Relaxed structures from a DFT study of an interstitial O2 molecule in amorphous In-Ga-Zn oxide (In:Ga:Zn = 3:2:1)

They can include metastable forms and reference structures, such as a clean host or a free molecule. Learned potentials proposed many of the starting structures, and made any amorphous part.

A periodic cell (Ga24In36O104Zn12, net moment 2 μB), relaxed in r2SCAN:
176
Lattice="13.0751 0 0 0 13.0751 0 0 0 13.0751" pbc="T T T"
O 6.412 2.898 0.172
O 11.707 0.363 0.407
In 7.821 7.412 0.36
In 8.172 1.892 0.612
In 12.217 2.343 0.669
Zn 12.565 7.383 0.743
O 1.118 1.164 0.819
Zn 2.291 2.813 0.78
O 4.184 6.055 0.837
In 9.387 4.715 0.885
O 6.013 8.567 0.886
O 1.046 11.557 0.916
O 0.458 3.844 1.124
In 7.082 12.08 1.052
O 7.414 5.499 1.208
O 10.724 11.112 1.152
In 5.599 4.448 1.336
O 3.192 9.071 1.302
O 3.522 12.987 1.549
Ga 4.499 7.724 1.579
In 12.595 10.242 1.582
Ga 9.608 9.609 1.718
O 9.068 0.432 1.81
O 11.171 8.376 1.821
O 6.558 0.775 2.061
O 3.94 3.132 2.064
Ga 1.705 12.938 2.153
Zn 4.696 1.252 2.271
O 0.6 6.822 2.256
O 7.996 10.757 2.282
O 10.903 5.063 2.398
O 8.539 8.046 2.38
In 10.947 12.909 2.406
O 8.608 3.19 2.474
Ga 3.368 10.317 2.727
In 0.015 4.907 2.8
O 11.763 2.054 2.873
In 6.772 9.1 2.99
O 5.176 10.63 2.954
O 12.88 12.61 3.13
In 10.233 6.973 3.229
O 5.35 7.543 3.256
Zn 10.37 3.403 3.395
O 1.694 1.289 3.499
O 5.651 4.656 3.501
O 2.343 11.648 3.482
In 8.12 1.03 3.59
O 0.018 9.752 3.587
O 1.833 4.362 3.68
Zn 7.638 4.437 3.73
O 10.082 10.042 3.672
Ga 3.662 4.124 3.811
In 1.143 7.918 3.832
O 2.919 8.998 3.973
Ga 12.989 1.319 4.112
Zn 8.66 11.259 4.158
O 4.699 0.59 4.303
O 8.944 5.734 4.33
O 9.893 12.908 4.294
Ga 5.386 6.282 4.615
Ga 11.477 9.456 4.626
In 5.527 11.684 4.689
Ga 2.972 1.148 4.761
O 11.568 7.642 4.794
In 0.682 11.503 4.816
O 7.442 2.559 4.867
O 12.368 4.967 4.947
O 7.216 9.933 4.899
O 3.733 5.656 5.041
O 7.314 12.669 4.992
O 3.681 2.828 5.204
O 10.308 2.756 5.218
Zn 1.37 4.217 5.489
O 0.261 2.553 5.596
O 12.676 0.141 5.653
In 5.58 2.015 5.749
Ga 3.041 9.424 5.744
O 1.369 7.421 5.777
Ga 11.768 3.531 6
O 6.58 6.178 5.963
O 11.947 10.627 5.974
O 4.27 10.889 6.123
O 2.281 0.258 6.193
In 10.75 12.551 6.197
Ga 8.732 2.662 6.252
In 8.669 6.342 6.323
O 1.59 10.362 6.338
In 12.588 6.552 6.431
Ga 8.096 9.736 6.529
O 4.084 8.213 6.599
O 9.151 8.328 6.774
O 9.21 11.237 6.901
Zn 0.699 1.12 7.003
O 8.634 4.293 6.953
In 2.979 6.413 6.989
O 8.976 1.059 7.104
O 5.562 0.278 7.167
O 1.176 5.106 7.17
In 7.517 12.542 7.243
O 6.204 2.972 7.446
O 10.626 6.256 7.474
Zn 6.331 4.973 7.602
O 6.824 10.508 7.633
In 3.507 12.37 7.552
In 0.067 10.011 7.727
O 11.658 3.713 7.792
In 5.054 9.536 7.877
O 4.462 5.345 8.08
O 12.809 7.915 8.058
O 11.075 12.909 8.273
In 10.586 8.064 8.55
O 7.782 6.005 8.642
In 9.786 4.586 8.665
O 0.536 1.715 8.785
In 0.44 3.882 8.795
O 0.906 11.706 8.804
In 5.46 1.651 8.906
O 11.4 10.012 8.901
O 3.617 10.725 8.859
O 3.557 0.756 9.009
Ga 9.721 1.002 9.027
O 2.62 7.341 8.951
Zn 9.921 11.26 8.951
O 5.621 8.034 9.19
O 8.399 12.673 9.291
O 9.382 2.696 9.511
O 2.413 3.602 9.486
Ga 3.989 4.508 9.623
O 8.844 8.537 9.647
Ga 7.328 7.425 9.677
In 12.628 0.075 9.796
In 0.776 7.267 9.958
Ga 2.121 10.876 9.952
Ga 4.076 7.474 10.058
O 5.146 3.235 10.196
O 0.272 5.297 10.297
In 2.375 1.771 10.379
O 1.016 9.386 10.366
O 10.424 4.899 10.563
O 11.569 7.737 10.596
O 6.063 0.662 10.669
O 10.75 0.776 10.697
Ga 7.333 12.474 10.843
O 4.186 5.839 10.929
O 7.106 10.648 10.896
O 9.976 10.743 10.976
Zn 10.632 2.92 11.092
In 12.025 9.76 11.063
O 1.122 0.383 11.18
O 7.743 4.232 11.183
Ga 8.584 9.515 11.24
O 6.975 5.149 11.33
O 7.105 7.964 11.478
O 3.98 8.683 11.458
Ga 10.94 6.281 11.572
O 12.371 11.729 11.562
O 12.527 2.993 11.737
O 2.681 11.127 11.689
Zn 5.389 2.217 11.808
O 1.779 7.114 12.04
Ga 0.376 4.572 12.099
In 5.695 9.59 12.07
O 3.582 1.564 12.153
In 10.361 12.396 12.241
O 2.228 4.223 12.396
Ga 3.052 5.852 12.409
O 8.23 12.968 12.45
In 2.111 9.173 12.46
In 3.746 12.631 12.612
Ga 0.384 12.814 12.749
O 12.255 5.832 12.779
O 9.584 6.429 12.827
O 5.501 11.528 12.919
O 0.002 9.112 12.963
O 9.944 2.909 13.053
O 8.796 9.309 13.069

A periodic cell (Ga24In36O104Zn12, net moment 2 μB), relaxed in HSE06:
176
Lattice="13.0751 0 0 0 13.0751 0 0 0 13.0751" pbc="T T T"
O 6.397 2.89 0.19
O 11.697 0.372 0.399
In 7.83 7.41 0.354
In 8.162 1.911 0.645
In 12.206 2.344 0.682
O 1.112 1.186 0.826
O 4.19 6.055 0.837
Zn 12.565 7.389 0.767
Zn 2.195 2.912 0.947
In 9.382 4.727 0.907
O 6.02 8.559 0.879
O 1.035 11.583 0.903
In 7.099 12.086 1.034
O 0.393 3.838 1.222
O 7.407 5.501 1.184
O 10.73 11.115 1.168
In 5.599 4.454 1.337
O 3.194 9.063 1.302
O 3.516 12.993 1.546
Ga 4.508 7.723 1.573
In 12.598 10.261 1.565
Ga 9.613 9.601 1.717
O 9.068 0.462 1.83
O 11.16 8.369 1.832
O 6.564 0.76 2.059
O 3.933 3.148 2.085
Ga 1.703 12.941 2.142
Zn 4.698 1.254 2.258
O 0.595 6.833 2.291
O 7.988 10.759 2.264
O 10.88 5.077 2.426
O 8.527 8.044 2.372
In 10.94 12.915 2.402
O 8.601 3.212 2.48
Ga 3.364 10.297 2.731
O 11.739 2.014 2.88
In 13.073 4.945 2.857
In 6.774 9.102 2.977
O 5.164 10.613 2.967
O 12.868 12.6 3.119
In 10.207 6.984 3.245
O 5.349 7.554 3.252
Zn 10.368 3.381 3.39
O 1.694 1.268 3.507
O 5.655 4.67 3.491
O 2.325 11.628 3.457
In 8.111 1.007 3.603
O 0.005 9.747 3.563
O 1.838 4.363 3.686
Zn 7.642 4.452 3.742
O 10.063 10.011 3.671
Ga 3.666 4.135 3.829
In 1.139 7.935 3.851
O 2.91 8.998 3.991
Ga 12.986 1.299 4.106
Zn 8.659 11.244 4.148
O 4.707 0.586 4.306
O 9.896 12.889 4.295
O 8.917 5.774 4.356
Ga 5.386 6.288 4.603
Ga 11.472 9.443 4.603
In 5.531 11.682 4.671
Ga 2.983 1.145 4.758
O 11.557 7.637 4.795
In 0.672 11.484 4.784
O 7.449 2.538 4.869
O 7.215 9.922 4.884
O 12.373 4.962 4.969
O 7.31 12.652 4.981
O 3.742 5.662 5.05
O 3.703 2.819 5.193
O 10.306 2.762 5.226
Zn 1.364 4.208 5.493
O 12.691 0.113 5.638
O 0.25 2.536 5.583
In 5.589 2.013 5.744
Ga 3.055 9.467 5.747
O 1.344 7.371 5.766
Ga 11.771 3.516 6.001
O 6.564 6.178 5.958
O 11.938 10.61 5.954
O 4.278 10.914 6.114
O 2.321 0.267 6.204
In 10.768 12.513 6.178
Ga 8.73 2.667 6.258
O 1.558 10.342 6.303
In 8.641 6.341 6.357
In 12.575 6.549 6.441
Ga 8.084 9.73 6.516
O 4.051 8.245 6.63
O 9.118 8.319 6.8
O 9.203 11.231 6.869
Zn 0.715 1.099 6.985
O 8.675 4.296 6.964
In 2.967 6.429 6.992
O 8.948 1.07 7.117
O 5.604 0.297 7.163
O 1.197 5.091 7.178
In 7.534 12.533 7.233
O 6.197 2.996 7.421
O 10.63 6.273 7.487
In 3.577 12.402 7.541
Zn 6.287 5.001 7.604
O 6.808 10.507 7.61
In 0.051 10.008 7.707
O 11.699 3.736 7.786
In 5.048 9.541 7.899
O 4.418 5.342 8.093
O 12.812 7.921 8.054
O 11.084 12.911 8.239
O 7.752 6.03 8.618
In 10.582 8.065 8.56
In 9.842 4.578 8.651
O 0.545 1.705 8.763
In 0.476 3.867 8.786
O 3.609 10.752 8.837
O 0.874 11.676 8.814
In 5.501 1.686 8.892
O 11.398 10.001 8.89
Zn 9.939 11.261 8.947
O 3.604 0.792 8.966
Ga 9.735 0.994 9.008
O 2.616 7.342 8.963
O 5.606 8.043 9.206
O 8.438 12.644 9.277
O 9.439 2.693 9.492
O 2.4 3.585 9.569
Ga 3.972 4.501 9.637
Ga 7.324 7.44 9.671
O 8.849 8.532 9.661
In 12.631 0.077 9.78
In 0.773 7.267 9.949
Ga 2.113 10.859 9.937
Ga 4.064 7.471 10.076
O 5.15 3.244 10.188
O 0.277 5.296 10.272
In 2.415 1.721 10.37
O 1.017 9.372 10.372
O 6.176 0.707 10.609
O 10.409 4.926 10.555
O 11.569 7.749 10.6
O 10.761 0.751 10.673
Ga 7.379 12.473 10.832
O 4.162 5.833 10.941
O 7.126 10.652 10.912
O 9.999 10.731 10.989
Zn 10.611 2.938 11.105
O 7.698 4.195 11.107
In 12.043 9.764 11.058
O 1.089 0.417 11.173
Ga 8.601 9.516 11.246
O 6.995 5.131 11.314
O 7.11 7.963 11.478
O 3.994 8.701 11.459
Ga 10.935 6.292 11.575
O 12.378 11.727 11.563
O 2.662 11.12 11.677
Zn 5.422 2.191 11.785
O 12.489 3.022 11.78
O 1.795 7.125 12.022
O 3.655 1.452 12.061
Ga 0.358 4.59 12.064
In 5.718 9.579 12.071
In 10.38 12.397 12.223
Ga 3.039 5.851 12.425
O 2.173 4.25 12.482
In 2.116 9.167 12.452
O 8.252 12.957 12.457
In 3.747 12.578 12.633
Ga 0.378 12.839 12.743
O 12.269 5.857 12.763
O 9.587 6.419 12.837
O 5.515 11.509 12.924
O 0.017 9.118 12.976
O 9.906 2.927 13.063
O 8.809 9.293 13.068

A periodic cell (Ga24In36O104Zn12, charge -1, net moment 1 μB), relaxed in r2SCAN:
176
Lattice="13.0751 0 0 0 13.0751 0 0 0 13.0751" pbc="T T T"
O 10.124 2.869 0.054
O 11.708 0.354 0.399
In 7.789 7.395 0.372
In 8.252 1.891 0.474
In 12.2 2.35 0.661
O 6.098 2.476 0.668
Zn 12.579 7.417 0.729
O 1.122 1.193 0.801
In 9.323 4.687 0.751
O 4.166 6.057 0.847
Zn 2.193 2.92 0.903
O 6.005 8.572 0.902
O 1.088 11.585 0.886
O 10.71 11.113 1.063
In 7.126 12.055 1.054
O 0.406 3.837 1.217
O 7.351 5.478 1.252
O 3.168 9.036 1.28
In 5.548 4.438 1.403
O 3.575 0.007 1.509
Ga 4.505 7.718 1.584
In 12.603 10.296 1.583
Ga 9.613 9.606 1.688
O 8.924 0.405 1.774
O 11.169 8.387 1.801
Zn 4.806 1.421 2.025
O 3.821 3.252 2.134
Ga 1.771 12.976 2.104
O 0.562 6.835 2.266
O 8.014 10.701 2.272
O 8.539 3.121 2.423
O 10.825 5.03 2.351
O 8.549 8.035 2.355
In 10.866 12.88 2.374
O 6.347 0.27 2.509
Ga 3.356 10.284 2.68
O 11.678 1.975 2.848
In 13.008 4.943 2.85
O 5.158 10.562 2.931
In 6.778 9.082 3.017
O 12.821 12.543 3.09
In 10.202 6.935 3.173
O 5.373 7.514 3.248
Zn 10.312 3.357 3.325
O 2.371 11.658 3.419
O 1.623 1.293 3.474
In 8.044 0.995 3.617
O 5.631 4.643 3.581
O 0.067 9.702 3.557
O 10.207 10.189 3.567
Zn 7.631 4.402 3.679
O 1.768 4.511 3.741
Ga 3.588 4.245 3.845
In 1.237 7.885 3.822
O 2.963 9.005 3.973
Ga 12.916 1.281 4.075
Zn 8.645 11.201 4.16
O 8.879 5.734 4.298
In 5.417 12.039 4.321
O 9.838 12.93 4.267
O 4.605 0.889 4.367
Ga 11.498 9.437 4.555
Ga 5.426 6.304 4.651
Ga 2.862 1.324 4.784
O 11.414 7.64 4.812
In 0.68 11.494 4.755
O 7.394 2.555 4.887
O 12.261 4.982 4.939
O 7.436 9.749 4.876
O 3.73 5.781 5.042
O 7.291 12.568 5.025
O 10.276 2.755 5.174
O 3.479 3.014 5.318
O 12.649 0.124 5.616
O 0.213 2.547 5.552
Zn 1.409 4.149 5.556
Ga 3.174 9.628 5.682
In 5.481 2.205 5.809
O 1.291 7.393 5.767
O 11.956 10.601 5.93
O 4.359 11.08 5.947
Ga 11.726 3.53 5.981
O 6.581 6.257 6.033
O 2.254 0.315 6.176
Ga 8.725 2.67 6.232
In 10.733 12.518 6.154
In 8.697 6.336 6.288
O 1.619 10.397 6.279
In 12.538 6.537 6.416
O 4.058 8.331 6.597
Ga 8.109 9.707 6.562
O 8.641 4.302 6.937
O 9.101 8.281 6.938
O 9.219 11.221 6.908
Zn 0.649 1.107 6.983
In 2.933 6.505 6.976
O 8.945 1.066 7.091
O 5.594 0.404 7.192
O 1.153 5.115 7.18
In 7.48 12.531 7.191
O 6.123 3.089 7.509
O 10.618 6.241 7.5
In 3.603 12.459 7.458
O 6.835 10.508 7.645
Zn 6.295 5.063 7.669
In 0.08 10.002 7.669
O 11.633 3.709 7.775
In 5.082 9.545 7.911
O 12.81 7.916 8.044
O 4.404 5.409 8.098
O 11.072 12.917 8.232
In 10.588 8.055 8.577
In 9.728 4.6 8.699
O 0.519 1.72 8.756
In 0.416 3.878 8.783
O 7.758 5.906 8.761
O 3.623 10.791 8.764
O 0.873 11.696 8.775
O 2.622 7.401 8.943
O 11.411 10.008 8.873
Zn 9.94 11.274 8.911
O 3.559 0.798 8.971
Ga 9.709 0.999 8.993
In 5.478 1.684 8.964
O 5.645 8.005 9.181
O 8.389 12.67 9.267
O 9.428 2.694 9.495
O 2.391 3.619 9.511
Ga 3.974 4.516 9.628
In 12.629 0.08 9.768
Ga 7.319 7.341 9.765
O 8.869 8.405 9.775
In 0.779 7.289 9.94
Ga 2.142 10.914 9.893
Ga 4.088 7.47 10.049
O 5.139 3.268 10.256
O 0.267 5.32 10.265
In 2.395 1.778 10.384
O 1.045 9.413 10.352
O 10.428 4.901 10.592
O 11.602 7.748 10.604
O 6.034 0.614 10.696
O 10.752 0.767 10.67
Ga 7.326 12.436 10.815
O 4.171 5.847 10.941
O 7.111 10.596 10.851
O 9.996 10.739 10.934
In 12.058 9.778 11.034
Zn 10.665 2.91 11.083
O 1.119 0.396 11.153
Ga 8.62 9.527 11.235
O 3.982 8.713 11.42
O 6.989 7.836 11.529
O 12.389 11.741 11.541
Ga 10.93 6.306 11.582
O 2.718 11.16 11.632
O 7.68 2.905 11.685
O 12.572 2.995 11.71
Zn 5.469 2.254 11.864
O 7.91 4.193 11.931
Ga 0.361 4.599 12.047
O 1.775 7.143 12.022
O 3.634 1.562 12.099
In 5.715 9.562 12.074
In 10.382 12.384 12.208
O 2.182 4.262 12.448
Ga 3.033 5.875 12.416
In 2.116 9.21 12.416
O 8.243 12.906 12.413
In 3.811 12.647 12.567
Ga 0.395 12.84 12.732
O 12.265 5.85 12.771
O 9.596 6.485 12.858
O 5.54 11.51 12.903
O 0.015 9.152 12.961
O 8.742 9.312 13.048

A periodic cell (Ga24In36O104Zn12, charge -1, net moment 1 μB), relaxed in HSE06:
176
Lattice="13.0751 0 0 0 13.0751 0 0 0 13.0751" pbc="T T T"
O 10.11 2.891 0.072
O 11.695 0.368 0.389
In 7.798 7.391 0.363
In 8.248 1.916 0.507
In 12.181 2.359 0.663
O 6.095 2.495 0.663
O 1.114 1.212 0.807
In 9.323 4.7 0.785
O 4.174 6.061 0.846
Zn 12.581 7.426 0.751
O 6.013 8.566 0.897
O 1.076 11.614 0.873
Zn 2.132 2.981 1.007
In 7.128 12.061 1.046
O 10.715 11.123 1.077
O 7.342 5.484 1.224
O 0.348 3.821 1.304
O 3.177 9.034 1.281
In 5.548 4.447 1.406
O 3.569 0.017 1.5
Ga 4.515 7.72 1.579
In 12.607 10.324 1.566
Ga 9.618 9.6 1.684
O 8.923 0.44 1.796
O 11.161 8.381 1.809
Zn 4.811 1.428 1.996
O 3.825 3.268 2.149
Ga 1.77 12.982 2.091
O 0.565 6.847 2.295
O 8.54 8.033 2.346
O 8.008 10.702 2.251
O 8.545 3.172 2.409
O 10.817 5.053 2.386
In 10.858 12.895 2.369
O 6.355 0.273 2.491
Ga 3.354 10.266 2.692
O 11.659 1.942 2.857
In 13.001 4.978 2.887
O 5.151 10.553 2.945
In 6.782 9.083 3.003
O 12.801 12.531 3.083
In 10.183 6.951 3.189
O 5.369 7.529 3.25
Zn 10.315 3.342 3.321
O 2.351 11.641 3.392
O 1.623 1.268 3.486
O 0.053 9.707 3.535
In 8.032 0.957 3.635
O 5.641 4.664 3.57
O 10.185 10.155 3.565
Zn 7.639 4.428 3.679
O 1.776 4.503 3.739
In 1.217 7.907 3.844
Ga 3.594 4.247 3.863
O 2.945 9.007 3.991
Ga 12.914 1.266 4.071
Zn 8.64 11.181 4.152
O 8.862 5.775 4.323
In 5.412 12.022 4.325
O 9.835 12.909 4.271
O 4.616 0.86 4.378
Ga 11.494 9.429 4.534
Ga 5.425 6.31 4.643
In 0.672 11.483 4.726
Ga 2.877 1.315 4.78
O 11.43 7.638 4.803
O 7.403 2.531 4.877
O 7.436 9.728 4.863
O 12.291 4.978 4.969
O 7.281 12.543 5.018
O 3.74 5.777 5.055
O 10.271 2.768 5.182
O 3.522 2.992 5.299
O 0.199 2.533 5.544
Zn 1.365 4.168 5.542
O 12.66 0.1 5.602
Ga 3.161 9.639 5.696
In 5.496 2.185 5.798
O 1.283 7.357 5.763
O 11.943 10.588 5.913
O 4.339 11.091 5.937
Ga 11.724 3.521 5.989
O 6.567 6.253 6.033
In 10.748 12.482 6.137
O 2.285 0.326 6.187
Ga 8.718 2.674 6.233
In 8.669 6.339 6.317
O 1.581 10.381 6.252
In 12.531 6.541 6.432
O 4.03 8.35 6.627
Ga 8.095 9.701 6.551
O 8.669 4.305 6.94
O 9.208 11.216 6.886
Zn 0.662 1.095 6.965
In 2.934 6.503 6.985
O 9.074 8.277 6.956
O 8.914 1.078 7.103
O 5.623 0.404 7.188
O 1.176 5.107 7.189
In 7.492 12.522 7.185
In 3.645 12.474 7.448
O 6.129 3.087 7.482
O 10.619 6.262 7.505
O 6.81 10.504 7.617
Zn 6.27 5.067 7.673
In 0.057 10.006 7.653
O 11.666 3.742 7.774
In 5.072 9.539 7.936
O 12.811 7.927 8.042
O 4.38 5.396 8.115
O 11.075 12.921 8.2
In 10.58 8.057 8.586
O 0.519 1.715 8.738
In 9.758 4.602 8.688
O 7.75 5.918 8.746
O 3.613 10.804 8.747
In 0.446 3.87 8.775
O 0.846 11.671 8.786
O 3.59 0.821 8.932
In 5.504 1.702 8.946
O 11.402 9.999 8.864
Zn 9.951 11.28 8.907
Ga 9.715 0.997 8.977
O 2.624 7.395 8.954
O 5.634 8.005 9.196
O 8.418 12.648 9.259
O 9.476 2.697 9.478
O 2.382 3.599 9.577
Ga 3.963 4.503 9.645
In 12.627 0.084 9.755
Ga 7.318 7.343 9.764
O 8.87 8.401 9.787
In 0.78 7.293 9.93
Ga 2.134 10.895 9.882
Ga 4.08 7.462 10.069
O 5.148 3.268 10.243
O 0.283 5.324 10.241
In 2.423 1.731 10.366
O 1.044 9.401 10.357
O 6.107 0.633 10.641
O 10.759 0.745 10.648
O 10.435 4.929 10.573
O 11.6 7.762 10.608
Ga 7.362 12.436 10.811
O 7.131 10.599 10.87
O 10.016 10.732 10.946
O 4.152 5.837 10.953
In 12.072 9.784 11.03
O 1.09 0.424 11.145
Zn 10.654 2.933 11.087
Ga 8.637 9.528 11.239
O 3.997 8.728 11.421
O 6.992 7.83 11.53
O 12.392 11.741 11.541
Ga 10.929 6.316 11.585
O 2.7 11.15 11.623
O 7.7 2.901 11.707
O 12.546 3.022 11.737
Zn 5.487 2.221 11.839
O 7.913 4.172 11.92
O 3.682 1.47 12.029
Ga 0.351 4.618 12.012
O 1.794 7.155 12.005
In 5.735 9.552 12.076
In 10.394 12.387 12.194
Ga 3.024 5.875 12.432
In 2.123 9.203 12.412
O 8.257 12.9 12.427
O 2.135 4.292 12.518
In 3.803 12.598 12.587
Ga 0.385 12.868 12.727
O 12.282 5.875 12.756
O 9.597 6.466 12.863
O 5.547 11.496 12.904
O 0.031 9.162 12.975
O 8.763 9.289 13.044

A periodic cell (Ga24In36O104Zn12, charge -2), relaxed in r2SCAN:
176
Lattice="13.0751 0 0 0 13.0751 0 0 0 13.0751" pbc="T T T"
O 4.512 5.331 0.148
O 5.133 6.667 0.211
In 7.695 7.408 0.431
O 11.682 0.398 0.474
In 8.302 1.824 0.582
Zn 2.362 2.778 0.577
In 12.265 2.381 0.72
O 1.113 1.229 0.813
In 9.44 4.758 0.767
Zn 12.627 7.312 0.87
O 10.789 11.04 0.95
O 0.564 3.967 0.992
O 6.051 8.758 1.007
O 0.986 11.644 0.967
In 7.014 12.126 1.09
In 5.848 4.209 1.296
O 7.543 5.45 1.347
O 3.295 9.17 1.271
O 3.486 13.053 1.544
Ga 9.618 9.623 1.645
In 12.673 10.16 1.587
Ga 4.509 7.675 1.704
O 9.065 0.348 1.826
O 11.187 8.436 1.81
O 3.938 3.197 1.945
O 6.527 0.879 2.025
O 8.033 10.814 2.249
Ga 1.676 13.023 2.179
Zn 4.639 1.299 2.306
O 10.854 5.143 2.278
O 3.321 6.321 2.272
O 8.6 8.113 2.43
O 8.581 3.093 2.517
In 10.854 12.581 2.46
O 0.274 6.808 2.583
Ga 3.381 10.378 2.741
In 13 4.749 2.825
O 12.005 2.641 2.935
In 6.795 9.234 3.026
O 5.178 10.798 3.055
O 12.807 12.872 3.126
Ga 3.583 4.673 3.228
In 10.314 7.005 3.195
O 5.529 7.631 3.342
O 5.628 4.701 3.439
O 1.683 1.413 3.497
Zn 10.272 3.644 3.482
O 10.284 10.452 3.497
O 2.339 11.733 3.489
In 8.099 1.121 3.581
O 0.03 9.961 3.595
Zn 7.614 4.488 3.669
In 1.99 7.12 3.689
O 1.8 4.603 3.775
O 2.937 9.019 3.913
Ga 12.95 1.495 4.092
Zn 8.636 11.321 4.163
O 4.628 0.818 4.304
O 9.049 5.639 4.267
O 9.848 13.057 4.325
Ga 11.543 9.591 4.526
Ga 5.453 6.342 4.637
Ga 2.892 1.29 4.829
In 0.656 11.648 4.803
In 5.35 11.916 4.8
O 7.394 2.627 4.917
O 12.137 5.13 4.902
O 3.709 5.871 4.942
O 11.235 7.844 4.933
O 7.432 9.905 4.905
O 7.273 12.676 4.916
O 10.319 2.837 5.244
O 3.474 2.903 5.505
O 12.573 0.307 5.63
O 0.293 2.714 5.604
Zn 1.836 4.021 5.625
O 1.482 7.596 5.68
Ga 2.816 9.313 5.701
In 5.479 2.243 5.788
O 6.691 6.138 5.924
Ga 11.788 3.685 5.997
O 11.932 10.743 5.967
O 2.092 0.24 6.104
O 4.152 10.937 6.148
In 8.805 6.357 6.206
In 12.637 6.7 6.241
In 10.709 12.65 6.209
Ga 8.739 2.716 6.25
O 1.584 10.497 6.396
O 4.058 8.275 6.56
Ga 8.109 9.771 6.591
O 9.216 11.281 6.927
O 5.581 0.348 7.016
Zn 0.582 1.239 6.979
O 8.587 4.346 6.976
O 1.156 5.197 7.048
In 2.972 6.484 6.974
O 8.998 8.287 6.978
O 8.998 1.106 7.108
In 7.507 12.611 7.188
O 6.189 2.988 7.548
O 10.613 6.262 7.474
Zn 6.457 4.977 7.612
O 6.798 10.598 7.605
In 3.025 12.192 7.564
In 0 10.071 7.697
O 11.611 3.731 7.799
O 4.498 5.309 7.823
In 5.024 9.623 7.792
O 12.802 7.954 7.96
O 11.086 12.938 8.302
In 10.57 8.067 8.543
In 0.412 3.95 8.705
In 9.709 4.64 8.716
In 5.34 1.501 8.82
O 0.482 1.759 8.775
O 0.969 11.714 8.824
O 7.723 5.873 8.886
O 2.597 7.413 8.888
O 11.386 10.022 8.912
O 3.568 10.658 8.901
O 3.426 0.644 8.95
Zn 9.93 11.301 8.967
Ga 9.712 1.028 9.052
O 5.65 8.067 9.079
O 2.414 3.583 9.182
Ga 4.014 4.46 9.338
O 8.4 12.691 9.286
O 9.355 2.72 9.547
Ga 7.293 7.406 9.737
O 8.862 8.453 9.747
In 12.654 0.135 9.817
In 0.76 7.273 9.903
Ga 4.095 7.554 9.956
Ga 2.119 10.804 10.028
O 4.898 3.078 10.12
O 0.282 5.306 10.26
In 2.429 1.879 10.357
O 0.985 9.35 10.386
O 6.027 0.606 10.602
O 10.417 4.925 10.596
O 4.186 5.825 10.594
O 11.599 7.761 10.559
O 10.741 0.787 10.717
Ga 7.328 12.454 10.833
O 7.101 10.634 10.922
O 9.983 10.737 10.989
Zn 10.631 2.938 11.09
In 12.034 9.77 11.101
O 1.132 0.5 11.21
O 3.969 8.795 11.313
Ga 8.576 9.506 11.263
O 7.025 7.96 11.516
O 12.407 11.762 11.535
Ga 10.895 6.359 11.559
Zn 5.459 2.184 11.726
O 12.473 3.001 11.758
O 2.589 11.121 11.768
O 1.893 7.001 11.99
O 2.179 4.027 12.06
Ga 0.323 4.575 12.091
Ga 3.078 5.619 12.055
In 5.674 9.586 12.141
O 3.628 1.573 12.16
In 10.379 12.403 12.253
O 8.223 12.959 12.438
In 2.19 9.061 12.493
In 3.695 12.633 12.619
O 12.234 5.902 12.735
O 9.491 6.5 12.754
Ga 0.361 12.866 12.764
O 5.476 11.576 12.904
O 6.665 2.892 13.002
O 0.094 9.026 12.983
O 9.998 2.925 13.067
O 8.766 9.266 13.067
